Relaxed structures: Fddd SrN6(011) on I-42d CuGaSe2(101)

2 cells of SrN6(011) on 3 of CuGaSe2(101), with [2-11] along [1-3-1]; the film is strained by +2.4% and +1.4% in the plane and −1.8% along its normal. The learned potential PET-MAD placed the film on the substrate, for up to three pairs of terminations. DFT then relaxed up to 6 Å on each side of the interface, with the rest of the substrate held and the rest of the film rigid, and the same atoms of each slab alone.

The interface (30 Cu, 30 Ga, 120 N, 60 Se and 20 Sr atoms), relaxed in r2SCAN+rVV10:
260
Lattice="8.3915 6.1885 0 -8.3915 6.1885 0 0 0 57.6" pbc="T T F"
Se -1.78 1.667 6.622
Se -4.577 7.855 6.622
Se 1.018 7.855 6.622
Cu -0.081 0.382 7.313
Cu -2.878 6.571 7.313
Cu 2.717 6.571 7.313
Cu -0.322 2.949 7.908
Cu -3.119 9.137 7.908
Cu 2.475 9.137 7.908
Se -6.889 5.226 8.205
Se -1.294 5.226 8.205
Se 4.3 5.226 8.205
Ga -5.51 7.199 8.714
Ga 0.085 7.199 8.714
Ga 5.679 7.199 8.714
Se 1.42 2.841 9.459
Se -1.377 9.029 9.459
Se 4.217 9.029 9.459
Ga -2.793 4.752 10.055
Ga 2.802 4.752 10.055
Ga 0.004 10.941 10.055
Se -4.199 6.607 10.694
Se 1.395 6.607 10.694
Se 6.989 6.607 10.694
Cu -0.005 2.265 11.297
Cu -2.803 8.454 11.297
Cu 2.792 8.454 11.297
Se -1.377 4.126 11.921
Se 4.217 4.126 11.921
Se 1.42 10.314 11.921
Cu -5.594 5.989 12.544
Cu 0 5.989 12.544
Cu 5.594 5.989 12.544
Se 1.399 1.654 13.149
Se -1.399 7.842 13.149
Se 4.196 7.842 13.149
Ga -2.797 3.527 13.792
Ga 2.797 3.527 13.792
Ga 0 9.715 13.792
Se -4.217 5.39 14.416
Se 1.377 5.39 14.416
Se 6.971 5.39 14.416
Ga 0 1.065 15.04
Ga -2.797 7.253 15.04
Ga 2.797 7.253 15.04
Se -1.399 2.938 15.683
Se -4.196 9.126 15.683
Se 1.399 9.126 15.683
Cu -5.594 4.791 16.287
Cu 0 4.791 16.287
Cu 5.594 4.791 16.287
Se -6.971 6.654 16.911
Se -1.377 6.654 16.911
Se 4.217 6.654 16.911
Cu -2.797 2.329 17.535
Cu 2.797 2.329 17.535
Cu 0 8.518 17.535
Se -4.196 4.183 18.139
Se 1.399 4.183 18.139
Se -1.399 10.371 18.139
Ga -2.797 6.055 18.782
Ga 2.797 6.055 18.782
Ga 0 12.244 18.782
Se -1.42 1.73 19.406
Se -4.217 7.919 19.406
Se 1.377 7.919 19.406
Ga 0 3.593 20.03
Ga -2.797 9.782 20.03
Ga 2.797 9.782 20.03
Se -6.993 5.466 20.673
Se -1.399 5.466 20.673
Se 4.196 5.466 20.673
Cu -5.594 7.32 21.277
Cu 0 7.32 21.277
Cu 5.594 7.32 21.277
Se 1.42 2.994 21.901
Se -1.377 9.183 21.901
Se 4.217 9.183 21.901
Cu -2.797 4.858 22.525
Cu 2.797 4.858 22.525
Cu 0 11.046 22.525
Se -4.196 6.711 23.129
Se 1.399 6.711 23.129
Se 6.993 6.711 23.129
Ga 0 2.396 23.773
Ga -2.797 8.584 23.773
Ga 2.797 8.584 23.773
Se -1.42 4.259 24.396
Se 4.174 4.259 24.396
Se 1.377 10.447 24.396
Ga -5.594 6.122 25.02
Ga 0 6.122 25.02
Ga 5.594 6.122 25.02
Se 1.4 1.786 25.678
Se -1.398 7.984 25.678
Se 4.174 7.98 25.677
Cu -2.834 3.66 26.227
Cu 2.788 3.653 26.26
Cu 0.046 9.811 26.302
Se -4.205 5.508 26.884
Se 1.426 5.531 26.874
Se 7.042 5.506 26.874
Cu -2.743 7.298 27.548
Cu 0.102 1.105 27.606
Cu 2.829 7.35 27.571
Se -1.308 3.017 27.946
Se -4.142 9.205 28.059
Se 1.404 9.201 28.202
Ga -0.021 4.934 28.721
Ga 5.56 4.983 28.702
Ga -5.6 4.936 28.788
Se -1.506 6.688 29.499
Se 4.147 6.746 29.473
Se -7.03 6.72 29.589
Ga -2.829 2.45 29.69
Ga 2.715 2.502 29.811
Ga -0.255 8.665 29.878
Se -3.948 4.421 30.427
Se 1.434 4.358 30.532
Se -1.495 10.588 30.619
N -1.507 2.015 31.195
N -4.581 8.283 31.569
N 0.348 8.058 31.893
N -1.307 2.798 32.048
N -4.938 7.335 32.19
N 3.923 8.145 32.48
N 3.555 7.084 32.744
N -0.262 8.718 32.668
N -5.286 6.408 32.793
N -1.109 3.557 32.917
N 3.184 5.987 32.995
Sr 4.817 4.062 33.3
Sr 0.633 5.595 33.328
Sr 0.472 11.81 33.306
N -0.857 9.41 33.39
Sr -3.72 4.18 33.478
N -1.995 6.363 33.739
N 6.389 6.284 33.778
N 2.2 3.391 33.979
N 2.132 9.919 34.135
N -2.608 7.201 34.279
N 1.637 2.454 34.386
N 5.919 7.18 34.37
N 1.777 8.87 34.527
N 1.058 1.509 34.79
N -3.247 8.04 34.798
N 1.404 7.826 34.895
N 5.429 8.08 34.932
N 4.505 4.799 35.877
N 0.072 5.052 35.858
N -0.02 11.249 35.9
N -3.879 4.862 35.974
N -0.387 4.078 36.332
N -0.445 10.242 36.322
N 3.895 5.643 36.413
N -4.517 5.694 36.494
N -0.861 9.233 36.75
N -0.826 3.112 36.822
N -5.126 6.532 37.038
N 3.305 6.486 36.979
Sr 0.735 0.952 37.392
Sr 0.735 7.14 37.392
Sr -3.473 8.743 37.37
Sr 4.918 8.743 37.37
N 2.429 3.442 37.67
N 2.428 9.63 37.67
N -2.08 6.626 37.868
N 6.311 6.626 37.868
N 1.725 4.123 38.31
N 1.725 10.312 38.31
N -2.336 5.65 38.466
N 6.055 5.65 38.466
N 0.976 4.796 38.932
N 0.976 10.985 38.932
N -2.591 4.611 38.953
N 5.8 4.611 38.953
N -4.334 8.184 39.832
N 4.058 8.184 39.832
N 0.506 1.796 39.858
N 0.506 7.985 39.858
N -4.595 7.151 40.319
N 3.796 7.151 40.319
N -0.242 2.476 40.481
N -0.242 8.664 40.481
N -4.837 6.161 40.916
N 3.554 6.161 40.916
N -0.953 3.166 41.119
N -0.953 9.355 41.119
Sr -3.445 4.046 41.416
Sr 4.947 4.046 41.416
Sr -7.653 5.649 41.394
Sr 0.739 5.649 41.394
N -1.751 6.536 41.693
N 6.64 6.536 41.693
N 2.131 3.532 41.891
N 2.131 9.72 41.891
N -2.455 7.218 42.333
N 5.937 7.218 42.333
N 1.875 2.556 42.49
N 1.875 8.744 42.49
N 1.62 1.517 42.976
N 1.62 7.705 42.976
N -3.204 7.89 42.956
N 5.188 7.89 42.956
N -3.674 4.89 43.882
N 4.717 4.89 43.882
N -0.122 5.09 43.855
N -0.122 11.278 43.855
N -0.384 4.056 44.342
N -0.384 10.245 44.342
N -4.421 5.57 44.504
N 3.97 5.57 44.504
N -0.626 3.067 44.94
N -0.625 9.255 44.94
N -5.133 6.261 45.142
N 3.258 6.26 45.142
Sr 0.767 0.952 45.439
Sr -3.441 2.555 45.417
Sr 0.767 7.14 45.439
Sr -3.441 8.743 45.417
N 2.46 3.442 45.717
N 2.46 9.63 45.717
N -2.048 6.626 45.915
N 6.343 6.626 45.915
N 1.82 4.18 46.351
N -2.4 5.644 46.439
N 5.992 5.644 46.439
N 1.82 10.369 46.351
N -2.775 4.65 46.933
N 5.617 4.65 46.933
N 1.152 4.946 46.938
N 1.152 11.134 46.938
N 0.389 1.624 47.949
N 0.389 7.813 47.949
N -4.018 8.135 47.937
N 4.373 8.135 47.937
N -4.457 7.151 48.399
N 3.935 7.151 48.399
N -0.146 2.52 48.488
N -0.146 8.708 48.488
N -4.879 6.169 48.869
N 3.512 6.169 48.869
N -0.658 3.408 49.045
N -0.658 9.596 49.045
Sr -3.321 4.03 49.449
Sr 5.071 4.03 49.449
Sr -7.514 5.624 49.462
Sr 0.877 5.624 49.462
N 2.471 3.603 50.239
N -1.73 6.089 50.173
N 6.661 6.089 50.173
N 2.471 9.792 50.239
N -2.256 7.096 50.516
N 6.136 7.096 50.516
N 2.008 2.56 50.561
N 2.008 8.748 50.561
N -2.787 8.073 50.846
N 5.604 8.073 50.846
N 1.541 1.545 50.871
N 1.541 7.733 50.871

The strained slab of Fddd SrN6(011) alone (120 N and 20 Sr atoms), relaxed in r2SCAN+rVV10:
140
Lattice="8.3915 6.1885 0 -8.3915 6.1885 0 0 0 32" pbc="T T F"
N -4.259 8.13 6.545
N 4.132 8.13 6.545
N 0.066 1.615 6.58
N 0.066 7.804 6.58
N -0.459 2.594 6.916
N -4.724 7.115 6.858
N 3.667 7.115 6.859
N -0.459 8.782 6.915
N -5.185 6.067 7.178
N 3.207 6.067 7.178
N -0.979 3.607 7.256
N -0.979 9.796 7.254
Sr -3.575 4.06 7.947
Sr 4.817 4.06 7.947
Sr 0.629 5.649 7.961
Sr 0.629 11.837 7.961
N -2.017 6.262 8.384
N 6.375 6.262 8.384
N 2.198 3.505 8.538
N 2.198 9.693 8.538
N -2.538 7.162 8.919
N 5.854 7.162 8.919
N 1.758 2.532 9.016
N 1.758 8.72 9.016
N -3.079 8.064 9.442
N 5.312 8.064 9.442
N 1.31 1.554 9.487
N 1.31 7.743 9.487
N -3.877 4.78 10.486
N 4.514 4.78 10.485
N 0.099 5.004 10.482
N 0.099 11.193 10.482
N -0.361 4.019 10.924
N -0.361 10.207 10.924
N -4.477 5.62 11.039
N 3.915 5.62 11.038
N -0.804 3.037 11.38
N -0.804 9.225 11.38
N -5.055 6.46 11.619
N 3.337 6.46 11.619
Sr 0.784 0.907 11.996
Sr 0.784 7.096 11.996
Sr -3.424 8.698 11.975
Sr 4.967 8.698 11.975
N 2.477 3.397 12.274
N 2.477 9.585 12.274
N -2.032 6.581 12.472
N 6.36 6.581 12.472
N 1.774 4.079 12.914
N 1.774 10.267 12.914
N -2.288 5.605 13.071
N 6.104 5.605 13.071
N 1.025 4.751 13.537
N 1.025 10.94 13.537
N -2.543 4.566 13.557
N 5.849 4.566 13.557
N -4.285 8.139 14.437
N 4.106 8.139 14.437
N 0.554 1.751 14.463
N 0.554 7.94 14.463
N -4.547 7.106 14.923
N 3.845 7.106 14.923
N -0.193 2.431 15.085
N -0.193 8.619 15.085
N -4.789 6.116 15.521
N 3.603 6.116 15.521
N -0.905 3.122 15.723
N -0.904 9.31 15.723
Sr -3.396 4.002 16.02
Sr 4.995 4.002 16.02
Sr 0.787 5.604 15.998
Sr 0.787 11.793 15.998
N -1.703 6.491 16.298
N 6.689 6.491 16.298
N 2.18 3.487 16.496
N 2.18 9.675 16.496
N -2.406 7.173 16.938
N 5.985 7.173 16.938
N 1.924 2.511 17.094
N 1.924 8.699 17.094
N 1.669 1.472 17.581
N 1.669 7.661 17.581
N -3.155 7.846 17.56
N 5.237 7.846 17.56
N -3.626 4.846 18.486
N 4.766 4.846 18.486
N -0.074 5.045 18.46
N -0.074 11.233 18.46
N -0.335 4.011 18.947
N -0.335 10.2 18.947
N -4.373 5.525 19.109
N 4.019 5.525 19.109
N -0.577 3.022 19.544
N -0.577 9.21 19.544
N -5.084 6.216 19.747
N 3.307 6.216 19.747
Sr 0.816 0.907 20.043
Sr -3.393 2.51 20.021
Sr 0.816 7.096 20.043
Sr -3.392 8.698 20.021
N 2.509 3.397 20.321
N 2.509 9.585 20.321
N -2 6.581 20.519
N 6.391 6.581 20.519
N 1.868 4.135 20.955
N -2.351 5.599 21.043
N 6.04 5.599 21.043
N 1.868 10.324 20.955
N -2.726 4.605 21.537
N 5.665 4.605 21.537
N 1.201 4.901 21.543
N 1.201 11.089 21.543
N -3.969 8.09 22.541
N 4.422 8.09 22.541
N 0.438 1.579 22.553
N 0.438 7.768 22.553
N -4.408 7.106 23.003
N 3.983 7.106 23.003
N -0.098 2.475 23.093
N -0.098 8.664 23.093
N -4.83 6.124 23.473
N 3.561 6.124 23.473
N -0.609 3.363 23.649
N -0.609 9.552 23.649
Sr -3.272 3.985 24.053
Sr 5.119 3.985 24.053
Sr -7.466 5.579 24.067
Sr 0.926 5.579 24.067
N 2.52 3.559 24.844
N -1.682 6.044 24.778
N 6.71 6.044 24.778
N 2.52 9.747 24.844
N -2.207 7.051 25.12
N 6.185 7.051 25.12
N 2.057 2.515 25.165
N 2.057 8.703 25.165
N -2.739 8.028 25.45
N 5.653 8.028 25.45
N 1.589 1.5 25.475
N 1.589 7.688 25.475

The interface (30 Cu, 30 Ga, 120 N, 60 Se and 20 Sr atoms), relaxed in r2SCAN+rVV10:
260
Lattice="8.3915 6.1885 0 -8.3915 6.1885 0 0 0 57.6" pbc="T T F"
Se -6.977 5.305 6.621
Se -1.382 5.305 6.621
Se 4.212 5.305 6.621
Se 1.314 2.914 7.632
Se -1.483 9.103 7.632
Se 4.111 9.103 7.632
Ga -5.987 7.027 7.809
Ga -0.393 7.027 7.809
Ga 5.201 7.027 7.809
Ga -2.809 4.657 8.405
Ga 2.785 4.657 8.405
Ga -0.012 10.845 8.405
Se -4.11 6.612 9.184
Se 1.484 6.612 9.184
Se 7.079 6.612 9.184
Cu 0.112 2.336 9.625
Cu -2.685 8.524 9.625
Cu 2.91 8.524 9.625
Se -1.396 4.105 10.322
Se 4.198 4.105 10.322
Se 1.401 10.294 10.322
Cu -5.627 5.978 10.938
Cu -0.032 5.978 10.938
Cu 5.562 5.978 10.938
Se 1.394 1.666 11.556
Se -1.404 7.855 11.556
Se 4.191 7.855 11.556
Ga -2.797 3.527 12.197
Ga 2.797 3.527 12.197
Ga 0 9.715 12.197
Se -4.217 5.39 12.821
Se 1.377 5.39 12.821
Se 6.971 5.39 12.821
Ga 0 1.065 13.445
Ga -2.797 7.253 13.445
Ga 2.797 7.253 13.445
Se -1.399 2.938 14.088
Se -4.196 9.126 14.088
Se 1.399 9.126 14.088
Cu -5.594 4.791 14.692
Cu 0 4.791 14.692
Cu 5.594 4.791 14.692
Se -6.971 6.654 15.316
Se -1.377 6.654 15.316
Se 4.217 6.654 15.316
Cu -2.797 2.329 15.94
Cu 2.797 2.329 15.94
Cu 0 8.518 15.94
Se -4.196 4.183 16.544
Se 1.399 4.183 16.544
Se -1.399 10.371 16.544
Ga -2.797 6.055 17.187
Ga 2.797 6.055 17.187
Ga 0 12.244 17.187
Se -1.42 1.73 17.811
Se -4.217 7.919 17.811
Se 1.377 7.919 17.811
Ga 0 3.593 18.435
Ga -2.797 9.782 18.435
Ga 2.797 9.782 18.435
Se -6.993 5.466 19.078
Se -1.399 5.466 19.078
Se 4.196 5.466 19.078
Cu -5.594 7.32 19.683
Cu 0 7.32 19.683
Cu 5.594 7.32 19.683
Se 1.42 2.994 20.306
Se -1.377 9.183 20.306
Se 4.217 9.183 20.306
Cu -2.797 4.858 20.93
Cu 2.797 4.858 20.93
Cu 0 11.046 20.93
Se -4.196 6.711 21.535
Se 1.399 6.711 21.535
Se 6.993 6.711 21.535
Ga 0 2.396 22.178
Ga -2.797 8.584 22.178
Ga 2.797 8.584 22.178
Se -1.42 4.259 22.801
Se 4.174 4.259 22.801
Se 1.377 10.447 22.801
Ga -5.594 6.122 23.425
Ga 0 6.122 23.425
Ga 5.594 6.122 23.425
Se 1.399 1.806 24.068
Se -1.399 7.995 24.068
Se 4.196 7.995 24.068
Cu -2.797 3.66 24.673
Cu 2.797 3.66 24.673
Cu 0 9.848 24.673
Se -4.174 5.523 25.297
Se 1.42 5.523 25.297
Se 7.014 5.523 25.297
Cu -2.779 7.368 25.926
Cu 2.814 7.375 25.938
Cu 0.059 1.157 25.959
Se -1.347 3.036 26.481
Se -4.198 9.211 26.502
Se 1.392 9.221 26.51
Ga 5.597 4.88 27.139
Ga -5.618 4.907 27.158
Ga 0.005 4.913 27.156
Se -1.415 6.776 27.8
Se 4.283 6.812 27.757
Se -7.017 6.761 27.884
Ga -2.633 2.449 28.434
Ga 2.865 2.421 28.445
Ga 0.032 8.642 28.434
Se -4.149 4.292 28.991
Se 1.478 4.361 29
Se -1.35 10.574 29.006
Cu 2.585 6.466 29.269
Cu -3.129 6.409 29.353
Cu -0.09 0.114 29.721
Cu -3.123 9.992 30.339
Se 1.118 7.875 30.397
Cu 2.979 9.173 30.433
Se -1.537 1.899 30.466
Cu -0.218 3.783 30.541
Se -4.39 8.039 30.459
N 0.476 11.539 31.679
N 4.71 5.11 31.869
N 0.115 4.922 32.09
N -3.379 5.279 32.168
N -4.038 4.342 32.297
N 3.679 9.538 32.37
N -0.297 5.926 32.534
N -0.009 12.275 32.457
N 4.084 4.399 32.581
N -0.661 6.945 32.983
N -0.496 0.674 33.199
N 3.512 3.631 33.254
Sr 5.234 7.455 33.311
Sr 1.015 9.095 33.293
Sr 0.986 2.866 33.544
Sr -3.188 7.554 33.472
N 2.586 6.865 33.744
N -1.543 9.734 33.85
N -5.737 6.888 33.89
N -1.621 3.392 34.125
N 2.026 6.023 34.338
N -6.231 5.94 34.364
N -2.049 10.638 34.402
N -2.08 4.375 34.566
N -6.752 4.994 34.826
N 1.447 5.178 34.908
N 5.812 5.352 34.926
N -2.551 5.362 34.989
N 4.628 8.128 35.874
N 0.686 8.382 35.875
N 0.749 2.182 36.015
N -3.666 8.185 35.956
N 0.091 7.545 36.439
N 4.19 9.107 36.356
N -4.164 9.155 36.391
N 0.118 1.327 36.507
N 3.751 3.935 36.839
N -4.623 3.892 36.852
N -0.486 0.469 37.027
N -0.485 6.709 37.029
Sr 1.146 4.453 37.422
Sr -3.038 6.056 37.444
Sr 5.354 6.055 37.444
Sr 1.146 10.642 37.422
N -1.344 3.566 37.722
N -1.344 9.755 37.722
N -5.853 6.57 37.919
N 2.538 6.57 37.919
N -2.048 2.884 38.361
N -2.048 9.072 38.361
N -6.109 7.546 38.518
N 2.282 7.546 38.518
N -2.796 2.212 38.984
N 2.027 2.396 39.005
N -2.796 8.4 38.984
N 2.027 8.585 39.005
N 0.285 5.012 39.884
N -3.267 5.211 39.91
N 5.124 5.211 39.91
N 0.285 11.201 39.884
N 0.023 6.046 40.37
N 0.023 12.234 40.37
N -4.014 4.532 40.532
N 4.377 4.532 40.532
N -0.219 0.847 40.968
N -0.219 7.035 40.968
N -4.726 3.841 41.171
N 3.666 3.841 41.171
Sr -3.034 7.547 41.445
Sr 5.357 7.547 41.445
Sr 1.174 2.961 41.467
Sr 1.174 9.15 41.467
N -5.524 6.66 41.745
N 2.867 6.66 41.745
N -1.641 3.476 41.943
N -1.641 9.665 41.943
N -6.228 5.978 42.385
N 2.164 5.978 42.385
N -1.898 4.452 42.541
N -1.898 10.64 42.541
N -6.976 5.306 43.007
N 1.415 5.306 43.007
N -2.153 5.491 43.028
N 6.239 5.491 43.028
N 0.945 2.117 43.934
N -3.895 8.107 43.907
N 4.496 8.107 43.907
N 0.945 8.306 43.934
N -4.157 9.14 44.394
N 4.235 9.14 44.394
N 0.197 1.438 44.556
N 0.197 7.626 44.556
N -4.398 3.941 44.991
N 3.993 3.941 44.991
N -0.514 0.747 45.194
N -0.514 6.936 45.194
Sr 1.178 4.453 45.469
Sr -3.006 6.056 45.491
Sr 5.386 6.055 45.491
Sr 1.178 10.642 45.469
N -1.312 3.566 45.768
N -1.313 9.755 45.768
N -5.821 6.57 45.966
N 2.57 6.57 45.966
N -1.953 2.827 46.403
N -1.953 9.016 46.403
N -6.172 7.552 46.49
N 2.219 7.552 46.49
N -2.62 2.062 46.99
N 1.844 2.357 46.984
N -2.62 8.25 46.99
N 1.844 8.546 46.984
N 0.601 5.061 47.988
N -3.384 5.383 48.001
N 5.008 5.383 48.001
N 0.601 11.249 47.988
N -3.919 4.488 48.54
N 4.472 4.488 48.54
N 0.162 6.045 48.451
N 0.162 12.234 48.451
N -0.26 0.839 48.92
N -0.26 7.027 48.92
N -4.43 3.6 49.096
N 3.961 3.6 49.096
Sr 1.298 2.978 49.5
Sr -2.896 7.572 49.514
Sr 5.496 7.572 49.514
Sr 1.298 9.166 49.5
N -5.503 7.107 50.225
N 2.888 7.107 50.225
N -1.301 3.404 50.291
N -1.301 9.593 50.291
N -1.765 4.448 50.612
N -6.028 6.1 50.568
N 2.363 6.1 50.568
N -1.764 10.636 50.612
N -6.56 5.123 50.897
N 1.831 5.123 50.897
N -2.232 5.463 50.922
N 6.16 5.463 50.922
